Relaxed structures from a DFT study of the threading screw (c-type) dislocation in AlN (P63mc)

They can include metastable forms and reference structures, such as a clean host or a free molecule. Learned potentials proposed many of the starting structures, and made any amorphous part.

A clean dipole's atoms and cell (336 Al and 336 N atoms), relaxed in r2SCAN:
672
Lattice="17.0528 -18.8664 2.4914 20.1896 18.8664 -2.4851 0 0 9.9566" pbc="T T T"
N 16.58 11.679 -1.364
N 25.84 11.667 -1.4
N 19.665 11.691 -1.221
N 22.758 11.688 -1.234
Al 13.444 9.887 -1.065
N 18.108 14.407 -1.129
N 21.21 14.4 -1.058
Al 15.006 7.211 -0.86
Al 25.873 9.868 -0.852
Al 14.997 12.561 -0.881
Al 16.559 9.884 -0.799
N 19.65 17.106 -0.811
Al 18.108 7.188 -0.669
Al 24.324 7.179 -0.732
Al 19.662 9.885 -0.668
Al 22.769 9.882 -0.687
Al 18.105 12.585 -0.651
Al 24.322 12.573 -0.665
Al 16.546 4.5 -0.588
Al 21.216 7.186 -0.624
Al 21.214 12.581 -0.582
Al 16.533 15.278 -0.562
Al 19.657 4.494 -0.476
Al 22.773 4.488 -0.51
Al 19.655 15.275 -0.408
Al 22.768 15.27 -0.414
Al 21.21 1.804 -0.222
N 8.671 1.955 -0.008
Al 1.02 0.887 0.078
Al 4.121 0.888 0.08
Al 35.144 0.886 0.126
N 7.247 4.546 0.074
Al 7.173 0.917 0.216
N 32.033 4.54 0.234
N 11.736 -1.924 0.258
Al 13.368 -1.027 0.32
Al 25.791 -0.912 0.271
N 30.35 1.925 0.336
Al 31.991 1.032 0.383
N 8.817 7.209 0.355
Al 14.987 -3.602 0.522
Al 24.292 -3.583 0.509
Al 10.242 1.099 0.512
Al 5.68 3.589 0.457
N 10.351 4.524 0.538
N 30.48 7.199 0.548
N 10.249 -4.533 0.647
N 28.967 -4.518 0.624
Al 28.859 -1.095 0.579
Al 33.616 3.605 0.583
N 28.874 4.537 0.733
N 11.919 7.202 0.713
N 11.919 1.884 0.833
Al 8.728 3.639 0.823
Al 7.228 6.305 0.769
N 13.473 9.894 0.835
Al 25.834 -6.294 0.857
Al 11.888 -3.666 0.912
Al 27.341 -3.631 0.897
N 30.539 -1.878 0.902
N 27.379 7.203 0.911
Al 30.514 3.669 0.991
N 13.462 4.513 1.037
N 15.02 7.194 1.038
N 25.834 9.878 1.048
N 15.027 12.587 1.015
N 7.167 -4.514 1.077
N 32.077 -4.507 1.114
N 25.793 4.517 1.15
Al 10.328 6.303 1.121
N 16.573 9.888 1.099
Al 10.336 -6.31 1.224
Al 28.938 -6.292 1.227
N 8.652 -1.828 1.245
N 18.109 7.176 1.231
N 24.279 7.196 1.164
N 19.66 9.89 1.232
N 22.747 9.896 1.213
N 18.12 12.599 1.248
N 24.297 12.594 1.237
Al 8.787 -8.999 1.349
N 27.276 1.834 1.31
N 16.545 4.464 1.313
Al 28.968 6.308 1.331
N 21.201 7.181 1.278
Al 11.889 8.994 1.272
N 21.208 12.6 1.318
N 16.581 15.305 1.335
N 4.116 -4.472 1.352
Al 11.863 3.604 1.406
N 19.648 4.469 1.425
N 22.743 4.474 1.391
Al 13.44 11.683 1.423
Al 30.478 -3.596 1.483
N 14.943 1.738 1.534
Al 13.437 6.314 1.516
Al 27.422 8.988 1.498
N 19.668 15.3 1.49
N 22.759 15.299 1.486
Al 7.224 -6.316 1.579
Al 8.743 -3.67 1.555
N 5.657 -1.766 1.561
N 33.563 -1.732 1.587
N 24.282 1.769 1.607
Al 27.37 3.673 1.631
Al 14.997 8.993 1.58
N 2.572 -1.764 1.664
N 18.085 1.765 1.656
N 21.196 1.768 1.68
Al 25.853 6.315 1.668
Al 24.308 8.986 1.733
Al 16.557 11.674 1.711
Al 25.856 11.651 1.688
Al 16.542 6.288 1.781
Al 18.105 8.981 1.776
Al 21.209 8.985 1.83
Al 22.762 11.682 1.845
Al 5.685 -3.608 1.931
Al 10.111 -1.022 1.937
Al 14.969 3.595 1.87
Al 19.653 6.288 1.901
Al 22.759 6.292 1.868
Al 19.659 11.68 1.855
Al 18.107 14.372 1.948
N 16.534 -0.938 1.984
N 19.647 -0.924 1.978
N 22.749 -0.929 2.013
N 1.027 0.929 1.979
N 4.13 0.933 1.983
N 35.157 0.943 2.023
Al 28.745 1.033 1.993
Al 24.31 3.61 1.984
Al 21.215 14.375 2.019
N 25.809 -0.937 2.145
N 7.192 0.943 2.09
Al 13.348 0.904 2.146
Al 18.09 3.597 2.056
Al 21.203 3.598 2.089
N 13.398 -1.004 2.184
Al 7.184 -0.905 2.224
Al 31.967 -0.9 2.206
N 32.023 1.009 2.246
N 18.082 -14.371 2.328
N 18.097 -3.611 2.266
N 21.208 -3.61 2.271
Al 4.127 -0.908 2.331
Al 35.144 -0.899 2.35
N 28.735 -0.709 2.334
N 10.119 0.719 2.27
Al 16.523 0.905 2.31
Al 25.81 0.91 2.279
Al 19.669 17.064 2.262
N 14.96 -14.364 2.438
N 21.198 -14.361 2.362
N 19.654 -6.295 2.437
N 14.986 -3.635 2.419
N 24.318 -3.611 2.41
Al 1.022 -0.906 2.364
Al 19.643 0.91 2.363
Al 22.749 0.911 2.361
N 5.704 3.616 2.359
N 16.536 -11.685 2.521
N 19.648 -11.677 2.476
N 18.097 -8.989 2.522
N 21.207 -8.98 2.54
N 16.546 -6.305 2.505
N 22.765 -6.293 2.52
N 33.613 3.64 2.479
N 22.757 -11.661 2.583
N 14.994 -9.007 2.648
N 13.422 -11.666 2.712
N 24.318 -8.975 2.706
N 13.449 -6.369 2.724
Al 18.099 -1.78 2.667
Al 21.2 -1.779 2.677
Al 2.583 1.783 2.662
Al 5.677 1.78 2.738
N 8.816 3.579 2.709
N 7.268 6.288 2.669
Al 19.637 -15.288 2.844
N 25.877 -6.281 2.756
N 11.913 -3.808 2.768
N 27.429 -3.572 2.783
Al 15.019 -1.788 2.772
Al 24.294 -1.775 2.784
Al 33.644 1.793 2.826
N 30.542 3.816 2.845
Al 16.531 -15.287 2.878
N 11.863 -8.993 2.915
Al 19.654 -4.477 2.913
Al 18.096 -12.593 3.032
N 27.426 -8.969 2.993
Al 16.562 -4.488 2.986
Al 22.754 -4.475 2.987
Al 8.833 1.712 3.006
N 10.38 6.267 3.019
Al 14.994 -12.585 3.149
Al 21.193 -12.584 3.064
Al 19.65 -9.886 3.102
Al 18.108 -7.186 3.077
Al 21.201 -7.177 3.087
N 10.305 -6.313 3.119
N 28.987 -6.263 3.124
Al 27.452 -1.704 3.07
Al 16.558 -9.899 3.155
Al 22.744 -9.874 3.2
N 8.751 -8.984 3.247
Al 15.026 -7.22 3.221
Al 24.299 -7.173 3.248
Al 13.503 -4.589 3.248
Al 25.851 -4.464 3.237
Al 7.238 4.472 3.166
N 28.94 6.322 3.227
N 11.926 8.97 3.172
Al 13.454 -9.883 3.348
Al 12.051 -2.067 3.269
Al 30.677 2.074 3.339
N 11.943 3.519 3.331
Al 32.132 4.594 3.327
N 13.486 11.658 3.321
Al 11.896 -12.555 3.412
Al 25.843 -9.87 3.437
N 8.645 -3.765 3.432
N 30.554 -3.515 3.408
N 13.474 6.28 3.413
Al 8.79 7.182 3.43
N 27.398 9.001 3.398
Al 11.903 -7.206 3.512
Al 27.397 -7.171 3.544
N 7.174 -6.333 3.481
N 27.277 3.772 3.507
N 15.028 8.973 3.479
N 10.283 -1.598 3.598
Al 10.329 4.473 3.6
N 25.813 6.344 3.57
Al 30.537 7.209 3.631
N 24.293 9.004 3.634
N 16.595 11.658 3.608
N 25.857 11.693 3.59
Al 10.341 -9.885 3.656
Al 10.346 -4.515 3.716
Al 28.942 -4.465 3.685
N 28.911 1.603 3.66
N 16.569 6.268 3.681
N 18.125 8.968 3.676
N 21.211 8.983 3.731
N 22.762 11.701 3.746
N 5.655 -3.58 3.838
N 15.023 3.565 3.767
Al 28.976 4.521 3.803
N 19.662 6.27 3.801
N 22.748 6.281 3.771
Al 11.885 7.189 3.797
N 19.673 11.687 3.756
N 18.13 14.389 3.848
Al 8.789 -7.203 3.87
N 24.288 3.585 3.891
Al 13.445 9.873 3.914
N 21.223 14.403 3.921
N 18.111 3.571 3.955
N 21.203 3.571 3.989
Al 27.424 7.211 3.985
N 7.214 -0.895 4.104
N 32.084 -0.85 4.122
N 13.469 0.855 4.061
Al 13.45 4.518 4.094
Al 15 7.194 4.114
Al 25.875 9.891 4.13
Al 15.02 12.531 4.094
Al 7.192 -4.594 4.202
Al 32.064 -4.513 4.17
Al 8.632 -2.069 4.229
N 4.133 -0.876 4.231
N 35.182 -0.866 4.244
N 16.567 0.872 4.205
N 25.842 0.899 4.159
Al 16.561 9.87 4.179
N 19.676 17.104 4.165
Al 30.622 -1.895 4.345
N 1.035 -0.875 4.264
N 19.662 0.88 4.262
N 22.76 0.879 4.262
Al 12.005 1.901 4.276
Al 27.259 2.072 4.291
Al 25.82 4.6 4.273
Al 18.105 7.184 4.309
Al 24.301 7.224 4.252
Al 19.661 9.884 4.31
Al 22.763 9.899 4.294
Al 18.114 12.572 4.329
Al 24.33 12.587 4.316
Al 4.127 -4.498 4.43
Al 16.545 4.498 4.391
Al 21.208 7.193 4.356
Al 21.218 12.585 4.398
Al 16.561 15.25 4.419
Al 19.654 4.495 4.503
Al 22.756 4.503 4.469
Al 5.69 -1.812 4.649
N 18.127 -1.808 4.569
N 21.238 -1.806 4.578
Al 33.62 -1.808 4.633
N 2.615 1.81 4.563
N 5.762 1.804 4.64
Al 15.002 1.813 4.58
Al 19.668 15.272 4.57
Al 22.782 15.274 4.568
N 19.647 -15.253 4.745
Al 2.588 -1.804 4.743
N 15.065 -1.825 4.659
N 24.385 -1.801 4.686
Al 18.103 1.808 4.729
Al 24.315 1.816 4.695
N 33.684 1.833 4.712
N 16.534 -15.25 4.779
N 19.667 -4.495 4.814
Al 21.212 1.808 4.759
N 18.099 -12.57 4.933
N 16.555 -4.504 4.885
N 22.79 -4.491 4.89
N 14.987 -12.557 5.05
N 21.209 -12.567 4.965
N 19.658 -9.879 5.003
N 18.106 -7.189 4.978
N 21.219 -7.184 4.989
N 27.634 -1.816 5.042
N 9.011 1.819 4.976
N 16.552 -9.886 5.056
N 22.768 -9.88 5.1
N 15.01 -7.216 5.12
N 24.331 -7.19 5.148
N 13.487 -4.603 5.144
N 25.912 -4.501 5.134
N 12.224 -2.099 5.082
Al 16.592 -0.874 5.08
Al 19.676 -0.88 5.058
Al 22.791 -0.877 5.091
Al 1.056 0.886 5.059
Al 4.171 0.881 5.059
Al 7.342 0.889 5.143
Al 35.214 0.88 5.12
N 7.294 4.503 5.063
Al 16.535 -17.082 5.177
N 13.438 -9.857 5.247
Al 13.554 -0.928 5.232
Al 25.961 -0.885 5.199
N 30.847 2.109 5.153
N 32.11 4.616 5.223
N 11.892 -12.491 5.304
N 25.877 -9.89 5.336
Al 18.114 -3.575 5.346
Al 21.217 -3.573 5.349
Al 32.178 0.934 5.293
N 8.823 7.202 5.328
Al 18.096 -14.386 5.407
Al 21.195 -14.385 5.44
N 11.874 -7.199 5.412
N 27.436 -7.203 5.442
Al 10.618 -1.212 5.379
Al 29.242 1.217 5.443
Al 5.711 3.573 5.441
Al 15.002 -14.375 5.52
Al 19.658 -6.273 5.516
Al 15.017 -3.589 5.492
Al 24.326 -3.569 5.494
N 10.412 4.54 5.492
N 30.503 7.222 5.532
Al 16.557 -11.685 5.602
Al 19.65 -11.683 5.555
N 10.313 -9.867 5.555
Al 18.107 -8.979 5.601
Al 21.202 -8.976 5.619
Al 16.562 -6.279 5.584
Al 22.758 -6.271 5.599
N 10.346 -4.495 5.617
N 29.028 -4.538 5.578
Al 33.643 3.596 5.553
Al 22.746 -11.682 5.662
Al 15.02 -8.987 5.734
N 28.973 4.509 5.705
Al 7.243 6.285 5.741
N 11.93 7.206 5.694
Al 13.47 -11.645 5.796
Al 24.298 -8.978 5.783
N 8.766 -7.179 5.771
Al 13.483 -6.333 5.822
Al 25.853 -6.28 5.83
Al 27.431 -3.583 5.825
Al 8.816 3.588 5.75
N 13.479 9.885 5.813
Al 12.009 -3.689 5.929
N 27.401 7.202 5.886
Al 11.901 -8.98 5.995
Al 30.636 3.695 6.009
N 13.515 4.551 5.984
N 15.04 7.207 6.011
N 25.855 9.902 6.028
N 15.047 12.555 5.994
Al 27.393 -8.985 6.071
N 7.241 -4.481 6.105
N 32.13 -4.549 6.061
N 8.884 -1.814 6.101
N 12.02 1.967 6.11
Al 10.333 6.314 6.095
N 16.586 9.883 6.078
Al 10.359 -6.282 6.179
Al 28.943 -6.308 6.202
N 30.64 -1.962 6.18
Al 10.435 1.015 6.205
N 27.508 1.822 6.165
N 25.87 4.494 6.176
N 18.123 7.178 6.209
N 24.304 7.192 6.153
N 19.67 9.89 6.211
N 22.759 9.898 6.194
N 18.128 12.594 6.23
N 24.311 12.608 6.214
Al 8.796 -8.972 6.325
N 4.138 -4.457 6.33
Al 29.054 -1.009 6.271
N 16.57 4.481 6.292
Al 28.992 6.293 6.286
N 21.213 7.18 6.257
Al 11.891 8.996 6.252
N 21.216 12.601 6.298
N 16.578 15.288 6.321
Al 11.914 3.752 6.446
N 19.666 4.469 6.404
N 22.769 4.467 6.37
Al 13.447 11.671 6.398
Al 30.53 -3.747 6.523
N 33.655 -1.78 6.525
N 5.742 -1.741 6.547
N 15.037 1.783 6.472
Al 13.462 6.339 6.492
Al 27.436 8.992 6.473
N 19.671 15.3 6.468
N 22.766 15.302 6.466
Al 7.253 -6.294 6.574
Al 8.848 -3.593 6.563
N 2.603 -1.76 6.645
N 24.367 1.748 6.594
N 18.111 1.768 6.632
Al 27.476 3.6 6.635
Al 15.007 8.998 6.56
N 21.228 1.766 6.661
Al 25.886 6.305 6.661
Al 24.326 8.993 6.713
Al 16.568 11.664 6.694
Al 25.885 11.69 6.661
Al 16.556 6.298 6.763
Al 22.774 6.289 6.848
Al 18.115 8.98 6.757
Al 21.219 8.985 6.809
Al 19.667 11.68 6.834
Al 22.775 11.687 6.823
Al 5.714 -3.589 6.909
Al 14.998 3.621 6.851
Al 19.664 6.288 6.881
Al 18.109 14.372 6.926
N 16.533 -0.921 6.984
N 19.659 -0.922 6.958
N 22.783 -0.926 6.987
N 1.038 0.928 6.96
N 4.163 0.931 6.956
N 35.156 0.926 7.022
N 7.326 0.971 7.038
Al 18.106 3.601 7.034
Al 24.342 3.596 6.961
Al 21.219 14.377 6.998
N 16.556 -17.052 7.078
N 25.945 -0.965 7.093
N 13.405 -0.901 7.102
Al 13.502 0.94 7.114
Al 21.22 3.597 7.071
N 18.095 -3.605 7.245
N 21.215 -3.607 7.248
Al 7.345 -0.923 7.178
Al 32.121 -0.937 7.174
Al 25.97 0.929 7.232
N 32.03 0.903 7.162
Al 19.663 17.064 7.245
N 18.099 -14.367 7.308
N 21.224 -14.372 7.343
Al 1.042 -0.907 7.344
Al 4.169 -0.908 7.311
Al 35.171 -0.916 7.344
Al 16.551 0.922 7.306
Al 19.664 0.912 7.343
Al 22.792 0.913 7.342
N 5.72 3.614 7.337
N 14.986 -14.352 7.42
N 19.653 -6.292 7.416
N 14.969 -3.588 7.392
N 24.335 -3.609 7.389
N 16.541 -11.671 7.503
N 19.655 -11.677 7.456
N 18.096 -8.981 7.502
N 21.209 -8.982 7.519
N 16.537 -6.284 7.484
N 22.766 -6.292 7.498
N 33.594 3.593 7.452
N 22.768 -11.676 7.561
N 14.986 -8.967 7.634
Al 18.094 -1.774 7.648
Al 2.595 1.78 7.637
N 8.837 3.655 7.645
N 7.263 6.314 7.638
N 13.442 -11.628 7.697
N 24.317 -8.984 7.682
N 13.415 -6.267 7.72
N 25.873 -6.308 7.725
N 27.45 -3.65 7.719
Al 21.212 -1.776 7.653
Al 24.326 -1.762 7.736
Al 5.708 1.767 7.69
Al 19.655 -15.289 7.823
N 11.834 -3.491 7.818
Al 14.947 -1.746 7.753
Al 33.57 1.75 7.806
Al 16.55 -15.285 7.859
N 11.865 -8.956 7.897
Al 19.651 -4.472 7.89
N 30.462 3.495 7.898
Al 18.1 -12.588 8.012
Al 21.2 -12.591 8.043
N 27.425 -8.983 7.969
Al 16.539 -4.464 7.957
Al 22.757 -4.471 7.965
N 10.371 6.309 7.996
Al 15 -12.577 8.129
Al 16.551 -9.881 8.135
Al 19.649 -9.884 8.08
Al 18.099 -7.175 8.054
Al 21.199 -7.176 8.064
N 28.979 -6.305 8.102
N 10.305 -6.229 8.086
N 10.395 1.037 8.119
Al 8.692 1.88 8.113
Al 7.234 4.51 8.129
Al 22.744 -9.883 8.176
N 8.761 -8.952 8.226
Al 15 -7.168 8.201
Al 24.293 -7.184 8.224
Al 25.847 -4.503 8.2
Al 13.435 -4.444 8.231
Al 27.309 -1.873 8.179
N 29.013 -1.03 8.185
N 28.938 6.238 8.191
N 11.926 8.985 8.151
Al 13.454 -9.856 8.334
Al 11.735 -1.625 8.311
N 11.957 3.714 8.315
Al 32.063 4.447 8.308
N 13.478 11.672 8.297
Al 11.922 -12.524 8.404
Al 25.839 -9.877 8.413
N 30.569 -3.709 8.392
Al 30.354 1.63 8.384
N 13.491 6.315 8.391
Al 8.781 7.204 8.412
N 27.398 8.962 8.373
Al 11.889 -7.162 8.489
Al 27.388 -7.193 8.526
N 7.22 -6.243 8.468
N 8.768 -3.434 8.472
N 27.397 3.442 8.544
N 15.031 8.989 8.459
Al 10.345 -9.866 8.636
Al 10.317 4.537 8.605
N 25.855 6.251 8.555
Al 30.521 7.166 8.606
N 24.302 8.97 8.61
Al 28.931 -4.529 8.691
Al 10.342 -4.439 8.722
N 16.573 6.277 8.663
N 22.756 6.264 8.746
N 18.123 8.975 8.657
N 21.212 8.977 8.709
N 5.666 -3.541 8.801
N 15.019 3.584 8.753
Al 28.969 4.443 8.807
N 19.665 6.27 8.78
Al 11.889 7.206 8.771
Al 8.802 -7.168 8.856
N 10.335 -0.309 8.887
N 24.297 3.547 8.853
N 18.112 3.572 8.933
Al 30.639 -1.961 9.024
N 32.124 -0.899 9.025
N 28.956 0.315 8.954
N 13.508 0.904 8.964
Al 12.021 1.968 8.955
N 21.208 3.569 8.968
Al 27.433 7.17 8.97
N 7.219 -0.804 9.087
N 25.845 0.81 9.142
Al 13.46 4.561 9.099
Al 32.075 -4.553 9.176
Al 7.258 -4.458 9.153
N 1.028 -0.875 9.242
N 4.131 -0.867 9.206
N 35.168 -0.877 9.244
N 16.552 0.883 9.205
N 19.654 0.88 9.241
N 22.757 0.871 9.237
Al 25.885 4.462 9.224
Al 8.849 -1.652 9.348
Al 4.147 -4.485 9.407
Al 27.47 1.659 9.413
N 18.077 -1.807 9.547
N 2.574 1.814 9.536
Al 5.712 -1.789 9.613
N 21.196 -1.81 9.551
N 24.291 -1.828 9.634
Al 33.59 -1.804 9.637
N 5.669 1.833 9.589
Al 14.97 1.81 9.583
N 19.652 -15.255 9.722
Al 2.588 -1.8 9.719
N 14.934 -1.825 9.661
Al 18.096 1.808 9.712
Al 24.335 1.794 9.659
N 33.552 1.83 9.715
N 16.53 -15.256 9.758
N 19.646 -4.495 9.791
N 18.093 -12.573 9.911
N 21.207 -12.57 9.942
N 16.525 -4.5 9.861
N 22.762 -4.501 9.865
N 14.973 -12.575 10.029
N 16.538 -9.887 10.033
N 19.651 -9.88 9.98
N 18.093 -7.189 9.955
N 21.206 -7.186 9.965
N 27.29 -1.951 10.014
Al 16.521 -0.881 10.043
Al 19.639 -0.882 10.033
N 22.76 -9.877 10.076
N 14.982 -7.203 10.096
N 24.315 -7.198 10.125
N 13.409 -4.538 10.113
N 25.864 -4.541 10.101
Al 22.739 -0.883 10.067
Al 16.528 -17.087 10.158
N 13.418 -9.885 10.232
N 11.854 -12.593 10.3
N 25.871 -9.878 10.313
Al 18.092 -3.576 10.322
Al 21.196 -3.575 10.326
Al 18.092 -14.391 10.384
Al 21.198 -14.39 10.418
N 11.85 -7.201 10.387
N 27.427 -7.201 10.425
Al 14.977 -14.397 10.491
Al 19.645 -11.686 10.532
N 10.305 -9.899 10.535
Al 19.647 -6.274 10.493
Al 16.544 -11.693 10.577
Al 22.738 -11.674 10.639
Al 18.098 -8.982 10.578
Al 21.194 -8.976 10.596
Al 16.549 -6.282 10.562
Al 22.745 -6.275 10.576
Al 15.001 -8.994 10.709
Al 13.439 -11.692 10.773
Al 24.288 -8.978 10.762
N 8.748 -7.206 10.753
Al 13.452 -6.314 10.788
Al 11.889 -8.994 10.973
Al 27.39 -8.978 11.051
N 16.508 -17.055 12.057
